Relaxed structures from a DFT study of these cases:
- (benzene)(1,3-cyclohexadiene)ruthenium adsorbed on a full inhibitor layer of (dimethylamino)trimethylsilane (bound by SiMe3(NMe2) → SiC5H14N* + ½ H2; 1.9 per nm²) on bare Ru(0001)
- the reaction Ru(C6H6)(chd) → C12H13Ru* + H* (by C-H scission; Ru(C6H6)(chd) = (benzene)(1,3-cyclohexadiene)ruthenium) at a full inhibitor layer of (dimethylamino)trimethylsilane (bound by SiMe3(NMe2) → SiC5H14N* + ½ H2; 1.9 per nm²) on bare Ru(0001)
- the reaction Ru(C6H6)(chd) → Ru(chd)* + C6H6* (Ru(C6H6)(chd) = (benzene)(1,3-cyclohexadiene)ruthenium) at a full inhibitor layer of (dimethylamino)trimethylsilane (bound by SiMe3(NMe2) → SiC5H14N* + ½ H2; 1.9 per nm²) on bare Ru(0001)
- (benzene)(1,3-cyclohexadiene)ruthenium adsorbed on a full inhibitor layer of (dimethylamino)trimethylsilane (bound by SiMe3(NMe2) → SiC5H14N* + ½ H2; 1.9 per nm²), less one molecule per cell, on bare Ru(0001)
- the reaction Ru(C6H6)(chd) → C12H13Ru* + H* (by C-H scission; Ru(C6H6)(chd) = (benzene)(1,3-cyclohexadiene)ruthenium) at a full inhibitor layer of (dimethylamino)trimethylsilane (bound by SiMe3(NMe2) → SiC5H14N* + ½ H2; 1.9 per nm²), less one molecule per cell, on bare Ru(0001)

They can include metastable forms and reference structures, such as a clean host or a free molecule. Learned potentials proposed many of the starting structures, and made any amorphous part.

A slab (C15H42N3Ru100Si3), relaxed in r2SCAN+rVV10 with the first 50 atoms held:
163
Lattice="13.485 0 0 -6.7425 11.6784 0 0 0 25" pbc="T T F"
Ru 0 1.557 6
Ru 2.697 1.557 6
Ru 5.394 1.557 6
Ru 8.091 1.557 6
Ru 10.788 1.557 6
Ru -1.349 3.893 6
Ru 1.348 3.893 6
Ru 4.045 3.893 6
Ru 6.742 3.893 6
Ru 9.439 3.893 6
Ru -2.697 6.229 6
Ru 0 6.229 6
Ru 2.697 6.229 6
Ru 5.394 6.229 6
Ru 8.091 6.229 6
Ru -4.046 8.564 6
Ru -1.349 8.564 6
Ru 1.348 8.564 6
Ru 4.045 8.564 6
Ru 6.742 8.564 6
Ru -5.394 10.9 6
Ru -2.697 10.9 6
Ru 0 10.9 6
Ru 2.697 10.9 6
Ru 5.394 10.9 6
Ru 1.348 0.779 8.126
Ru 4.045 0.779 8.126
Ru 6.742 0.779 8.126
Ru 9.439 0.779 8.126
Ru 12.136 0.779 8.126
Ru 0 3.114 8.126
Ru 2.697 3.114 8.126
Ru 5.394 3.114 8.126
Ru 8.091 3.114 8.126
Ru 10.788 3.114 8.126
Ru -1.349 5.45 8.126
Ru 1.348 5.45 8.126
Ru 4.045 5.45 8.126
Ru 6.742 5.45 8.126
Ru 9.439 5.45 8.126
Ru -2.697 7.786 8.126
Ru 0 7.786 8.126
Ru 2.697 7.786 8.126
Ru 5.394 7.786 8.126
Ru 8.091 7.786 8.126
Ru -4.046 10.121 8.126
Ru -1.349 10.121 8.126
Ru 1.348 10.121 8.126
Ru 4.045 10.121 8.126
Ru 6.742 10.121 8.126
Ru 0.012 1.555 10.198
Ru 8.087 1.552 10.241
Ru 6.737 3.881 10.232
Ru -0.004 6.222 10.242
Ru 5.386 6.222 10.227
Ru -1.35 8.551 10.243
Ru 4.027 8.569 10.239
Ru 6.747 8.566 10.238
Ru -2.704 10.903 10.244
Ru 2.687 10.898 10.25
Ru 5.39 10.893 10.249
Ru 2.689 1.563 10.258
Ru 5.408 1.573 10.284
Ru 10.792 1.56 10.256
Ru -1.333 3.881 10.268
Ru 1.333 3.877 10.261
Ru 4.057 3.893 10.265
Ru 9.439 3.896 10.257
Ru -2.701 6.227 10.259
Ru 2.695 6.236 10.253
Ru 8.09 6.22 10.251
Ru -4.042 8.569 10.253
Ru 1.338 8.572 10.271
Ru -5.397 10.905 10.252
Ru 0.015 10.905 10.26
Ru 12.127 0.746 12.31
Ru 4.01 0.803 12.301
Ru 9.435 0.797 12.283
Ru 2.712 3.137 12.305
Ru 8.109 3.111 12.288
Ru 10.729 3.119 12.304
Ru 1.372 5.442 12.285
Ru 3.971 5.45 12.291
Ru 9.444 5.435 12.287
Ru 6.738 5.506 12.303
Ru -2.721 7.802 12.283
Ru -0.004 7.775 12.289
Ru 2.699 7.772 12.282
Ru 5.398 7.793 12.304
Ru 8.107 7.785 12.315
Ru -4.074 10.14 12.302
Ru -1.366 10.12 12.3
Ru 4.058 10.105 12.272
Ru 6.748 10.106 12.287
Ru 1.405 0.729 12.381
Ru 6.708 0.724 12.36
Ru 5.403 3.202 12.41
Ru -1.367 5.481 12.385
Ru 1.398 10.112 12.419
Ru -0.004 3.124 12.509
C 0.079 1.453 13.741
H 12.504 0.901 14.031
C 6.591 6.813 14.009
H -1.643 10.513 14.071
C -1.022 11.516 14.101
H 5.783 7.617 14.189
H 7.517 7.272 14.433
H 4.916 0.479 14.512
H 9.227 0.587 14.611
H 7.888 3.579 14.552
Si -0.748 3.823 14.641
N -1.295 5.581 14.589
H -0.438 7.502 14.554
H 3.664 10.925 14.559
H 0.501 1.391 14.75
N 5.781 3.735 14.738
H 0.729 6.165 14.714
H 7.025 2.035 14.77
N 1.648 10.307 14.77
H 10.362 2.891 14.864
H 10.117 5.308 14.878
H 3.454 6.004 14.914
H 3.028 8.725 14.864
C -0.261 6.512 15.02
H -2.822 6.989 14.955
C 2.733 11.274 15.026
C 7.055 3.078 15.078
H 3.736 3.488 15.225
Si 5.909 5.513 15.19
C -2.56 5.958 15.227
H 1.361 8.255 15.208
H 4.717 2.035 15.39
C 2.1 9.032 15.362
C 11.269 2.951 15.479
C 4.708 3.112 15.544
Si 0.084 10.906 15.475
H 11.553 1.926 15.728
H 1.497 4.273 15.72
C 4.201 6.068 15.715
H -1.392 8.883 15.712
C 0.555 3.815 16.025
H 4.272 7.118 16.01
H -0.275 6.649 16.111
H 2.923 11.397 16.102
H 7.267 3.134 16.152
H 0.772 2.789 16.331
H -2.482 5.889 16.322
H 11.013 3.464 16.412
H 2.299 9.139 16.439
C -0.847 9.553 16.376
H 8.062 5.417 16.475
H 4.846 3.304 16.618
H 3.836 5.5 16.573
H 7.977 1.174 16.675
C 7.01 5.597 16.71
C 7.238 0.405 16.881
H 0.182 4.344 16.909
H -1.593 10.072 16.988
H 6.934 6.612 17.111
H -0.229 8.961 17.053
H 6.323 0.898 17.22
H 6.716 4.905 17.503
H 0.863 11.481 17.717

A slab (C15H42N3Ru100Si3), relaxed in r2SCAN+rVV10 with the first 50 atoms held:
163
Lattice="13.485 0 0 -6.7425 11.6784 0 0 0 25" pbc="T T F"
Ru 0 1.557 6
Ru 2.697 1.557 6
Ru 5.394 1.557 6
Ru 8.091 1.557 6
Ru 10.788 1.557 6
Ru -1.349 3.893 6
Ru 1.348 3.893 6
Ru 4.045 3.893 6
Ru 6.742 3.893 6
Ru 9.439 3.893 6
Ru -2.697 6.229 6
Ru 0 6.229 6
Ru 2.697 6.229 6
Ru 5.394 6.229 6
Ru 8.091 6.229 6
Ru -4.046 8.564 6
Ru -1.349 8.564 6
Ru 1.348 8.564 6
Ru 4.045 8.564 6
Ru 6.742 8.564 6
Ru -5.394 10.9 6
Ru -2.697 10.9 6
Ru 0 10.9 6
Ru 2.697 10.9 6
Ru 5.394 10.9 6
Ru 1.348 0.779 8.126
Ru 4.045 0.779 8.126
Ru 6.742 0.779 8.126
Ru 9.439 0.779 8.126
Ru 12.136 0.779 8.126
Ru 0 3.114 8.126
Ru 2.697 3.114 8.126
Ru 5.394 3.114 8.126
Ru 8.091 3.114 8.126
Ru 10.788 3.114 8.126
Ru -1.349 5.45 8.126
Ru 1.348 5.45 8.126
Ru 4.045 5.45 8.126
Ru 6.742 5.45 8.126
Ru 9.439 5.45 8.126
Ru -2.697 7.786 8.126
Ru 0 7.786 8.126
Ru 2.697 7.786 8.126
Ru 5.394 7.786 8.126
Ru 8.091 7.786 8.126
Ru -4.046 10.121 8.126
Ru -1.349 10.121 8.126
Ru 1.348 10.121 8.126
Ru 4.045 10.121 8.126
Ru 6.742 10.121 8.126
Ru 0.017 1.555 10.228
Ru 2.698 1.55 10.242
Ru 8.092 1.564 10.236
Ru 4.05 3.897 10.248
Ru -0.002 6.23 10.245
Ru -4.034 8.564 10.248
Ru -1.349 8.559 10.249
Ru 4.046 8.557 10.249
Ru 6.734 8.558 10.22
Ru 0.001 10.905 10.249
Ru 5.395 1.557 10.259
Ru 10.778 1.554 10.26
Ru -1.346 3.897 10.251
Ru 1.35 3.897 10.25
Ru 6.746 3.897 10.259
Ru 9.437 3.889 10.253
Ru -2.694 6.229 10.258
Ru 2.693 6.231 10.255
Ru 5.399 6.226 10.253
Ru 8.088 6.221 10.263
Ru 1.347 8.564 10.254
Ru -5.392 10.903 10.257
Ru -2.699 10.9 10.251
Ru 2.689 10.909 10.256
Ru 5.395 10.898 10.26
Ru 4.055 0.769 12.303
Ru 6.733 0.785 12.293
Ru 12.185 0.801 12.291
Ru 0.016 3.127 12.322
Ru 2.742 3.139 12.289
Ru 5.392 3.089 12.293
Ru 8.122 3.079 12.296
Ru 10.755 3.138 12.295
Ru 9.48 5.442 12.297
Ru -1.353 5.451 12.306
Ru 1.358 5.464 12.3
Ru 4.013 5.452 12.289
Ru -2.682 7.787 12.301
Ru -0.001 7.772 12.302
Ru 2.692 7.765 12.289
Ru 5.417 7.787 12.333
Ru 8.108 7.805 12.304
Ru -4.015 10.148 12.297
Ru -1.369 10.116 12.3
Ru 1.305 10.098 12.301
Ru 4 10.14 12.322
Ru 6.743 10.086 12.312
Ru 9.46 0.735 12.392
Ru 1.371 0.787 12.37
Ru 6.739 5.417 12.391
C 0.244 1.591 13.994
C 6.668 8.326 14.013
H 0.038 2.732 14.158
H 7.798 8.094 14.17
H 3.735 10.352 14.237
C 3.384 11.45 14.222
H 12.741 1.117 14.273
H 6.586 9.354 14.442
H 10.985 0.332 14.617
N 6.732 5.459 14.705
H 0.43 9.851 14.701
H 8.519 4.335 14.795
H 3.657 6.316 14.819
H 7.196 1.284 14.909
H 6.338 3.393 14.9
H 4.892 4.414 14.902
H 8.762 6.086 14.875
H 3.043 2.908 15.04
H 3.588 1.238 15.153
C 5.923 4.344 15.248
C 8.114 5.267 15.203
Si 6.038 7.056 15.243
H 3.767 7.907 15.534
H 1.689 8.926 15.515
H -5.073 10.665 15.518
C 2.935 1.983 15.618
C 4.206 6.906 15.559
C 1.107 9.849 15.57
Si 1.172 1.386 15.655
Si 2.169 11.387 15.666
C 7.813 1.205 15.813
H 8.395 2.127 15.895
H 0.07 4.383 16.043
H 11.761 2.636 16.214
H 6.781 10.903 16.158
C -5.68 11.282 16.187
H 5.939 4.343 16.349
H 8.134 5.21 16.298
H 4.535 9.98 16.289
H 0.465 9.79 16.456
H 3.289 2.17 16.638
H 4.028 6.484 16.554
H 7.137 1.134 16.669
H 1.664 4.013 16.725
N 0.318 2.394 16.788
C 0.597 3.821 16.833
H 7.866 7.689 16.85
H 12.167 1.067 16.928
C 6.796 7.48 16.909
C -1.099 2.135 16.975
N 3.169 11.352 17.097
H -5.305 11.163 17.206
H 6.308 8.382 17.29
C 4.123 10.276 17.258
H 6.639 6.691 17.651
H 3.689 9.377 17.727
H 0.277 4.233 17.797
H 4.964 10.597 17.888
H -1.427 2.498 17.956
H 8.805 1.036 18.246
C 9.454 0.172 18.378
H 10.31 0.488 18.986
H 2.16 11.093 18.961

A slab (C27H56N3Ru101Si3), relaxed in r2SCAN+rVV10 with the first 50 atoms held:
190
Lattice="13.485 0 0 -6.7425 11.6784 0 0 0 30" pbc="T T F"
Ru 0 1.557 6
Ru 2.697 1.557 6
Ru 5.394 1.557 6
Ru 8.091 1.557 6
Ru 10.788 1.557 6
Ru -1.349 3.893 6
Ru 1.348 3.893 6
Ru 4.045 3.893 6
Ru 6.742 3.893 6
Ru 9.439 3.893 6
Ru -2.697 6.229 6
Ru 0 6.229 6
Ru 2.697 6.229 6
Ru 5.394 6.229 6
Ru 8.091 6.229 6
Ru -4.046 8.564 6
Ru -1.349 8.564 6
Ru 1.348 8.564 6
Ru 4.045 8.564 6
Ru 6.742 8.564 6
Ru -5.394 10.9 6
Ru -2.697 10.9 6
Ru 0 10.9 6
Ru 2.697 10.9 6
Ru 5.394 10.9 6
Ru 1.348 0.779 8.126
Ru 4.045 0.779 8.126
Ru 6.742 0.779 8.126
Ru 9.439 0.779 8.126
Ru 12.136 0.779 8.126
Ru 0 3.114 8.126
Ru 2.697 3.114 8.126
Ru 5.394 3.114 8.126
Ru 8.091 3.114 8.126
Ru 10.788 3.114 8.126
Ru -1.349 5.45 8.126
Ru 1.348 5.45 8.126
Ru 4.045 5.45 8.126
Ru 6.742 5.45 8.126
Ru 9.439 5.45 8.126
Ru -2.697 7.786 8.126
Ru 0 7.786 8.126
Ru 2.697 7.786 8.126
Ru 5.394 7.786 8.126
Ru 8.091 7.786 8.126
Ru -4.046 10.121 8.126
Ru -1.349 10.121 8.126
Ru 1.348 10.121 8.126
Ru 4.045 10.121 8.126
Ru 6.742 10.121 8.126
Ru 8.09 1.554 10.244
Ru -1.347 3.886 10.248
Ru 4.039 3.898 10.245
Ru 9.435 3.887 10.24
Ru -1.354 8.552 10.231
Ru 1.366 8.554 10.215
Ru 4.051 8.558 10.246
Ru 6.733 8.559 10.215
Ru -2.695 10.908 10.221
Ru 0.008 10.904 10.233
Ru 2.701 10.913 10.245
Ru 0.019 1.543 10.288
Ru 2.68 1.55 10.257
Ru 10.771 1.548 10.254
Ru 5.396 1.559 10.251
Ru 1.344 3.905 10.267
Ru 6.743 3.901 10.26
Ru -2.694 6.231 10.255
Ru 0.003 6.236 10.267
Ru 2.694 6.227 10.263
Ru 5.398 6.226 10.255
Ru 8.081 6.217 10.251
Ru -4.029 8.566 10.254
Ru -5.386 10.915 10.273
Ru 5.4 10.898 10.258
Ru 4.061 0.809 12.343
Ru 6.774 0.798 12.286
Ru 12.106 0.771 12.297
Ru 0 3.112 12.32
Ru 5.394 3.118 12.282
Ru 8.1 3.088 12.283
Ru 10.76 3.14 12.28
Ru 2.729 3.168 12.292
Ru -1.455 5.384 12.338
Ru 4.012 5.448 12.297
Ru 9.457 5.441 12.282
Ru -2.675 7.745 12.332
Ru 2.716 7.777 12.29
Ru 5.419 7.793 12.348
Ru 8.089 7.786 12.275
Ru 0.042 7.882 12.321
Ru -4.035 10.125 12.303
Ru -1.283 10.113 12.339
Ru 1.395 10.082 12.279
Ru 4.036 10.089 12.264
Ru 6.727 10.093 12.317
Ru 9.477 0.777 12.39
Ru 1.273 0.871 12.449
Ru 1.415 5.429 12.373
Ru 6.743 5.415 12.39
C 6.723 8.325 14.002
H 7.863 8.073 14.11
Ru -0.298 6.385 14.206
H 0.382 2.972 14.286
C -2.699 9.397 14.346
C 3.189 0.015 14.405
H 11.353 0.162 14.423
C 4.503 0.548 14.449
C 10.427 0.78 14.352
C 0.466 1.845 14.375
H 6.665 9.365 14.415
H 1.192 10.112 14.373
C -3.823 10.279 14.413
C -1.134 11.303 14.388
H -0.561 1.485 14.538
C -1.365 9.902 14.469
H -2.859 8.341 14.585
H 2.371 0.66 14.659
H 10.691 1.805 14.665
N 6.777 5.456 14.728
H -0.158 11.674 14.682
H 8.493 4.225 14.781
H 8.831 5.961 14.816
H -0.598 9.224 14.812
H 4.683 1.526 14.871
H 6.256 3.422 14.869
H 3.785 6.523 14.929
H -4.735 9.931 14.879
H 4.881 4.53 14.965
H 2.688 9.44 15.011
H 7.621 1.822 15.143
C 8.154 5.184 15.187
C 1.87 10.127 15.245
H 3.183 2.832 15.312
C 5.916 4.383 15.271
Si 6.19 7.084 15.289
H -1.008 3.881 15.406
H 1.424 4.498 15.403
Si 9.301 0.127 15.696
C -0.672 4.855 15.725
C 0.698 5.23 15.732
H -2.655 5.739 15.685
C 4.392 6.978 15.716
C -1.604 5.906 15.884
H 4.011 7.991 15.867
C 8.023 1.434 16.084
H 1.942 6.915 16.081
H 1.295 9.695 16.07
H -6.188 10.994 16.068
Si 1.135 1.761 16.184
C -1.048 7.176 16.185
H -1.725 8.02 16.228
H 4.854 10.326 16.232
C 2.82 2.587 16.317
H 8.213 5.145 16.283
H 5.975 4.34 16.369
H 11.956 1.428 16.615
H 8.507 2.269 16.599
C 1.231 6.309 16.646
H 4.249 6.426 16.65
H 7.192 1.085 16.702
H 8.16 7.659 16.746
C -5.615 11.634 16.744
H 3.558 1.942 16.798
H -4.613 11.212 16.829
H 2.781 3.525 16.87
C 7.085 7.518 16.885
C 0.106 7.204 17.162
C 4.406 10.466 17.221
N 3.408 11.51 17.191
N 0.093 2.564 17.311
H 0.464 8.224 17.315
H 6.68 8.466 17.256
C 12.224 2.091 17.434
H 11.502 2.924 17.431
H 1.8 5.866 17.476
H 3.992 9.497 17.545
H 6.938 6.773 17.671
H -6.085 11.58 17.729
H 5.218 10.721 17.915
H -0.248 6.85 18.14
H 12.068 1.531 18.369
C 0.466 3.401 18.423
H 1.51 3.703 18.37
C 9.535 0.011 18.487
H 8.842 0.851 18.479
H -0.147 4.314 18.453
H 2.24 10.794 18.822
H 10.299 0.217 19.248
H 0.318 2.877 19.38

A slab (C27H56N3Ru101Si3), relaxed in r2SCAN+rVV10 with the first 50 atoms held:
190
Lattice="13.485 0 0 -6.7425 11.6784 0 0 0 30" pbc="T T F"
Ru 0 1.557 6
Ru 2.697 1.557 6
Ru 5.394 1.557 6
Ru 8.091 1.557 6
Ru 10.788 1.557 6
Ru -1.349 3.893 6
Ru 1.348 3.893 6
Ru 4.045 3.893 6
Ru 6.742 3.893 6
Ru 9.439 3.893 6
Ru -2.697 6.229 6
Ru 0 6.229 6
Ru 2.697 6.229 6
Ru 5.394 6.229 6
Ru 8.091 6.229 6
Ru -4.046 8.564 6
Ru -1.349 8.564 6
Ru 1.348 8.564 6
Ru 4.045 8.564 6
Ru 6.742 8.564 6
Ru -5.394 10.9 6
Ru -2.697 10.9 6
Ru 0 10.9 6
Ru 2.697 10.9 6
Ru 5.394 10.9 6
Ru 1.348 0.779 8.126
Ru 4.045 0.779 8.126
Ru 6.742 0.779 8.126
Ru 9.439 0.779 8.126
Ru 12.136 0.779 8.126
Ru 0 3.114 8.126
Ru 2.697 3.114 8.126
Ru 5.394 3.114 8.126
Ru 8.091 3.114 8.126
Ru 10.788 3.114 8.126
Ru -1.349 5.45 8.126
Ru 1.348 5.45 8.126
Ru 4.045 5.45 8.126
Ru 6.742 5.45 8.126
Ru 9.439 5.45 8.126
Ru -2.697 7.786 8.126
Ru 0 7.786 8.126
Ru 2.697 7.786 8.126
Ru 5.394 7.786 8.126
Ru 8.091 7.786 8.126
Ru -4.046 10.121 8.126
Ru -1.349 10.121 8.126
Ru 1.348 10.121 8.126
Ru 4.045 10.121 8.126
Ru 6.742 10.121 8.126
Ru 10.773 1.547 10.231
Ru 8.086 1.556 10.248
Ru 4.045 3.892 10.246
Ru -4.042 8.577 10.221
Ru -1.338 8.566 10.234
Ru 1.351 8.564 10.235
Ru 4.045 8.554 10.239
Ru 6.728 8.561 10.21
Ru -2.692 10.896 10.222
Ru 2.696 10.9 10.244
Ru -0.003 1.572 10.284
Ru 2.685 1.56 10.252
Ru 5.401 1.558 10.25
Ru -1.341 3.881 10.265
Ru 1.333 3.889 10.26
Ru 6.741 3.901 10.261
Ru 9.441 3.893 10.262
Ru -2.695 6.223 10.255
Ru 0 6.227 10.258
Ru 2.695 6.23 10.252
Ru 5.396 6.226 10.25
Ru 8.092 6.213 10.263
Ru -5.392 10.908 10.273
Ru -0.001 10.9 10.252
Ru 5.393 10.895 10.257
Ru 1.319 0.791 12.313
Ru 4.053 0.824 12.329
Ru 6.783 0.803 12.308
Ru 12.108 0.76 12.302
Ru 5.399 3.129 12.286
Ru 8.074 3.107 12.286
Ru 10.768 3.084 12.324
Ru 2.716 3.16 12.295
Ru -1.352 5.486 12.332
Ru 1.371 5.455 12.299
Ru 4.023 5.457 12.28
Ru 9.478 5.461 12.31
Ru -2.685 7.748 12.281
Ru 0.017 7.74 12.336
Ru 2.681 7.773 12.29
Ru 5.408 7.795 12.341
Ru 8.085 7.796 12.267
Ru -4.038 10.106 12.323
Ru 1.387 10.098 12.288
Ru 4.03 10.09 12.273
Ru 6.721 10.095 12.315
Ru 9.435 0.773 12.352
Ru 0.057 3.102 12.43
Ru 6.745 5.438 12.389
Ru -1.296 10.099 12.358
C 6.714 8.386 13.983
C 10.583 1.331 14.073
H 7.841 8.098 14.106
H 11.621 0.903 14.242
C 2.972 0.001 14.316
H 10.679 2.43 14.338
C 4.21 0.721 14.442
H 6.681 9.432 14.39
C -3.817 10.237 14.442
C -1.309 11.647 14.372
Ru -1.746 6.983 14.457
C -2.564 9.523 14.495
C -1.314 10.219 14.506
H 2.063 0.532 14.588
H 6.358 0.49 14.638
H -0.013 1.435 14.615
C 0.184 2.519 14.602
H 1.353 10.634 14.608
N 6.745 5.553 14.714
H -0.793 2.973 14.819
H 6.192 3.521 14.847
H 8.476 4.349 14.758
H 4.225 1.703 14.895
H 3.228 3.414 14.913
H 4.849 4.669 14.928
H 0.361 5.19 14.936
H 8.795 6.081 14.887
H 3.687 6.742 14.927
H -0.444 9.713 14.895
H -4.673 9.803 14.948
H 2.916 9.893 14.935
H -2.65 8.555 15.06
C 5.872 4.493 15.244
C 8.112 5.285 15.197
H 0.923 7.621 15.209
H 7.799 2.155 15.295
Si 6.135 7.177 15.278
C 2.184 10.606 15.328
C -0.279 5.869 15.487
Si 9.681 0.624 15.58
H 2.546 4.838 15.648
H -1.957 4.474 15.717
C 4.327 7.139 15.719
C 0.023 7.247 15.696
H 5.438 11.013 15.668
C 2.761 3.784 15.834
C -1.575 5.467 15.924
H 4.011 8.171 15.897
Si 1.219 2.798 16.148
C 8.388 1.833 16.158
H 5.915 4.451 16.344
H 8.132 5.189 16.291
H 1.802 10.215 16.28
H 1.177 0.271 16.541
C -2.355 6.5 16.51
H 8.842 2.723 16.603
H 3.486 3.713 16.65
H 4.164 6.574 16.641
H -3.401 6.277 16.694
H 8.11 7.731 16.733
C 5.094 11.065 16.706
N 10.84 0.428 16.873
H 2.774 0.936 16.857
C 1.704 1.138 16.942
H 7.708 1.391 16.891
C 7.035 7.595 16.877
H -0.282 9.001 16.894
C -0.337 7.915 17.005
H 4.709 10.068 16.983
H -1.231 2.254 17.327
H 6.633 8.536 17.264
H 5.966 11.266 17.34
N 0.338 3.651 17.379
C -1.742 7.499 17.468
H -2.395 8.373 17.544
H 1.688 5.226 17.703
H 6.89 6.839 17.655
H 0.418 7.655 17.759
H 1.469 1.196 18.009
C -0.806 3.017 17.986
H -1.599 3.753 18.191
C 0.902 4.677 18.22
C 10.387 0.488 18.251
H 9.703 1.324 18.399
H 0.126 5.4 18.503
H -1.708 7.064 18.476
H 3.136 11.242 18.575
H 11.244 0.637 18.919
H -0.557 2.538 18.949
H 1.324 4.273 19.157

A slab (C15H42N3Ru100Si3), relaxed in r2SCAN+rVV10 with the first 50 atoms held:
163
Lattice="13.485 0 0 -6.7425 11.6784 0 0 0 25" pbc="T T F"
Ru 0 1.557 6
Ru 2.697 1.557 6
Ru 5.394 1.557 6
Ru 8.091 1.557 6
Ru 10.788 1.557 6
Ru -1.349 3.893 6
Ru 1.348 3.893 6
Ru 4.045 3.893 6
Ru 6.742 3.893 6
Ru 9.439 3.893 6
Ru -2.697 6.229 6
Ru 0 6.229 6
Ru 2.697 6.229 6
Ru 5.394 6.229 6
Ru 8.091 6.229 6
Ru -4.046 8.564 6
Ru -1.349 8.564 6
Ru 1.348 8.564 6
Ru 4.045 8.564 6
Ru 6.742 8.564 6
Ru -5.394 10.9 6
Ru -2.697 10.9 6
Ru 0 10.9 6
Ru 2.697 10.9 6
Ru 5.394 10.9 6
Ru 1.348 0.779 8.126
Ru 4.045 0.779 8.126
Ru 6.742 0.779 8.126
Ru 9.439 0.779 8.126
Ru 12.136 0.779 8.126
Ru 0 3.114 8.126
Ru 2.697 3.114 8.126
Ru 5.394 3.114 8.126
Ru 8.091 3.114 8.126
Ru 10.788 3.114 8.126
Ru -1.349 5.45 8.126
Ru 1.348 5.45 8.126
Ru 4.045 5.45 8.126
Ru 6.742 5.45 8.126
Ru 9.439 5.45 8.126
Ru -2.697 7.786 8.126
Ru 0 7.786 8.126
Ru 2.697 7.786 8.126
Ru 5.394 7.786 8.126
Ru 8.091 7.786 8.126
Ru -4.046 10.121 8.126
Ru -1.349 10.121 8.126
Ru 1.348 10.121 8.126
Ru 4.045 10.121 8.126
Ru 6.742 10.121 8.126
Ru 10.775 1.549 10.227
Ru -0.007 1.552 10.237
Ru 8.091 1.555 10.247
Ru 4.045 3.897 10.233
Ru -4.026 8.57 10.245
Ru 4.044 8.559 10.244
Ru 6.732 8.559 10.221
Ru -5.395 10.889 10.247
Ru -0.001 10.898 10.241
Ru 2.689 10.902 10.244
Ru 2.706 1.566 10.257
Ru 5.392 1.564 10.264
Ru -1.36 3.9 10.256
Ru 1.359 3.896 10.255
Ru 6.74 3.899 10.259
Ru 9.433 3.891 10.258
Ru -2.692 6.23 10.257
Ru -0.002 6.224 10.259
Ru 2.697 6.221 10.26
Ru 5.395 6.227 10.261
Ru 8.092 6.224 10.258
Ru -1.345 8.562 10.252
Ru 1.345 8.566 10.255
Ru -2.7 10.903 10.255
Ru 5.396 10.898 10.257
Ru 1.365 0.774 12.302
Ru 4.09 0.762 12.309
Ru 6.741 0.777 12.296
Ru 12.102 0.761 12.312
Ru 0.018 3.115 12.289
Ru 5.378 3.096 12.299
Ru 8.057 3.094 12.288
Ru 10.768 3.1 12.331
Ru 4.018 5.434 12.291
Ru -1.364 5.469 12.306
Ru 1.358 5.493 12.324
Ru 9.473 5.453 12.292
Ru -2.671 7.792 12.301
Ru 0.007 7.788 12.301
Ru 2.697 7.792 12.294
Ru 5.417 7.801 12.343
Ru 8.112 7.81 12.286
Ru -4 10.133 12.294
Ru -1.357 10.123 12.307
Ru 1.35 10.117 12.301
Ru 4.021 10.095 12.283
Ru 6.733 10.1 12.317
Ru 9.449 0.781 12.369
Ru 2.646 3.094 12.408
Ru 6.758 5.436 12.385
C 10.668 1.432 14.018
C 1.395 2.356 13.984
C 6.73 8.379 14
H 1.306 1.198 14.133
H 0.27 2.695 14.082
H 7.87 8.157 14.13
H 11.729 1.007 14.203
H 10.799 2.548 14.252
H 6.67 9.408 14.43
H 8.828 4.614 14.615
N 6.93 5.549 14.671
H 0.641 5.583 14.692
H 3.87 6.215 14.806
H 8.89 6.377 14.81
H 6.714 3.463 14.905
H 5.205 4.358 14.877
H 2.09 10.339 15.016
H 0.87 11.61 15.049
C 8.345 5.476 15.099
H 4.787 10.43 15.138
C 6.229 4.385 15.243
Si 6.165 7.102 15.241
H -1.293 4.167 15.349
H 3.829 7.818 15.495
C 4.348 6.856 15.554
C 1.768 11.24 15.552
Si 9.856 0.855 15.65
C 0.999 5.417 15.738
H 2.076 5.561 15.746
H 4.075 2.419 15.805
Si 1.635 2.744 15.845
H 8.371 2.773 15.924
N 0.639 4.109 16.234
H 3.675 4.097 16.183
H 8.424 5.341 16.184
C 4.902 10.579 16.22
C -0.804 3.959 16.317
H 6.233 4.408 16.343
H 0.538 6.207 16.344
H -0.013 0.966 16.432
C 3.388 3.063 16.359
H 1.659 0.395 16.541
C 9.171 2.347 16.529
H 5.968 10.469 16.459
N 11.163 0.211 16.611
H -1.074 2.947 16.625
H 4.186 6.436 16.552
H 1.492 10.945 16.572
C 0.997 1.242 16.747
H 9.919 3.126 16.694
H 4.357 9.766 16.728
C 6.923 7.498 16.915
H 7.969 7.803 16.85
H -1.215 4.665 17.049
H 3.497 2.858 17.428
H 6.365 8.318 17.373
H 8.738 2.069 17.493
H 6.858 6.647 17.599
H 0.989 1.41 17.827
C 11.21 0.388 18.049
H 10.942 1.409 18.322
H 12.228 0.204 18.413
H 3.797 11.377 18.588
